Relaxed structures: F-43m BeS(110) on F-43m LiZnN(110)

1 cell of BeS(110) on 1 of LiZnN(110), with [1-10] along [1-10]; the film is strained by −0.1% and −0.1% in the plane and +0.2% along its normal. The learned potential PET-MAD placed the film on the substrate, for up to three pairs of terminations. DFT then relaxed up to 6 Å on each side of the interface, with the rest of the substrate held and the rest of the film rigid, and the same atoms of each slab alone.

The interface (11 Be, 13 Li, 13 N, 11 S and 13 Zn atoms), relaxed in r2SCAN+rVV10:
61
Lattice="3.4364 0 0 0 4.8597 0 0 0 53.76" pbc="T T F"
Li 3.433 0.002 6.968
N 1.721 3.62 7.326
Zn 0 2.649 7.484
N 0 1.208 8.949
Zn 1.717 4.84 8.924
Li 1.719 2.38 9.063
Li 3.436 0.005 10.682
Zn 0.001 2.446 10.721
N 1.719 3.646 10.712
Zn 1.718 0 12.408
N 0 1.215 12.408
Li 1.718 2.43 12.408
Li 0 0 14.126
Zn 0 2.43 14.126
N 1.718 3.645 14.126
Zn 1.718 0 15.844
N 0 1.215 15.844
Li 1.718 2.43 15.844
Li 0 0 17.563
Zn 0 2.43 17.563
N 1.718 3.645 17.563
Zn 1.718 0 19.281
N 0 1.215 19.281
Li 1.718 2.43 19.281
Li 0 0 20.999
Zn 0 2.43 20.999
N 1.718 3.645 20.999
Zn 1.718 0 22.717
N 0 1.215 22.717
Li 1.718 2.43 22.717
Zn 0 2.422 24.44
N 1.718 3.642 24.426
Li 0 4.85 24.406
Zn 1.718 0.027 26.091
N 0 1.212 26.136
Li 1.718 2.449 26.191
Li 3.436 4.732 27.664
Zn 0 2.393 27.949
N 1.718 3.622 27.856
Be 1.718 4.361 29.367
S 0 0.811 29.655
S 1.718 3.24 31.236
Be 3.436 2.043 31.333
S 3.436 0.804 33.008
Be 1.718 4.451 32.97
Be 3.435 2.023 34.705
S 1.718 3.242 34.705
S 0 0.812 36.429
Be 1.717 4.453 36.429
Be 3.435 2.023 38.152
S 1.718 3.242 38.153
S 0 0.812 39.876
Be 1.717 4.453 39.876
Be 3.435 2.023 41.6
S 1.718 3.242 41.6
S 0.001 0.819 43.325
Be 1.718 4.459 43.294
S 1.72 3.239 45.025
Be 0.001 2.025 45.081
Be 1.716 4.798 46.342
S 3.435 0.874 46.834

The slab of F-43m LiZnN(110) alone (13 Li, 13 N and 13 Zn atoms), relaxed in r2SCAN+rVV10:
39
Lattice="3.4364 0 0 0 4.8597 0 0 0 34.56" pbc="T T F"
Li 3.433 0.002 6.679
N 1.721 3.62 7.037
Zn 0 2.649 7.195
Zn 1.717 4.84 8.635
N 0 1.208 8.66
Li 1.719 2.38 8.773
Li 3.436 0.005 10.392
Zn 0.001 2.446 10.432
N 1.719 3.646 10.422
Zn 1.718 0 12.119
N 0 1.215 12.119
Li 1.718 2.43 12.119
Li 0 0 13.837
Zn 0 2.43 13.837
N 1.718 3.645 13.837
Zn 1.718 0 15.555
N 0 1.215 15.555
Li 1.718 2.43 15.555
Li 0 0 17.273
Zn 0 2.43 17.273
N 1.718 3.645 17.273
Zn 1.718 0 18.991
N 0 1.215 18.991
Li 1.718 2.43 18.991
Li 0 0 20.71
Zn 0 2.43 20.71
N 1.718 3.645 20.71
Zn 1.718 0 22.428
N 0 1.215 22.428
Li 1.718 2.43 22.428
Zn 0 2.455 24.108
N 1.718 3.646 24.127
Li 3.436 0.015 24.174
Li 1.718 2.381 25.775
N 3.436 1.211 25.885
Zn 1.717 4.85 25.931
Zn 3.436 2.653 27.342
N 1.718 3.619 27.523
Li 3.434 0 27.917

The strained slab of F-43m BeS(110) alone (11 Be and 11 S atoms), relaxed in r2SCAN+rVV10:
22
Lattice="3.4364 0 0 0 4.8597 0 0 0 30.72" pbc="T T F"
S 3.435 0.862 6.67
Be 1.717 4.775 7.14
Be 3.435 2.021 8.416
S 1.717 3.237 8.48
S 3.435 0.819 10.187
Be 1.717 4.458 10.212
Be 3.434 2.021 11.913
S 1.718 3.24 11.913
S 3.436 0.81 13.636
Be 1.716 4.451 13.636
Be 3.434 2.021 15.36
S 1.718 3.24 15.36
S 3.436 0.81 17.084
Be 1.716 4.451 17.083
Be 3.434 2.021 18.807
S 1.718 3.24 18.808
S 0 0.817 20.532
Be 1.717 4.457 20.502
S 1.719 3.237 22.232
Be 0.001 2.023 22.289
Be 1.716 4.796 23.549
S 3.434 0.871 24.042
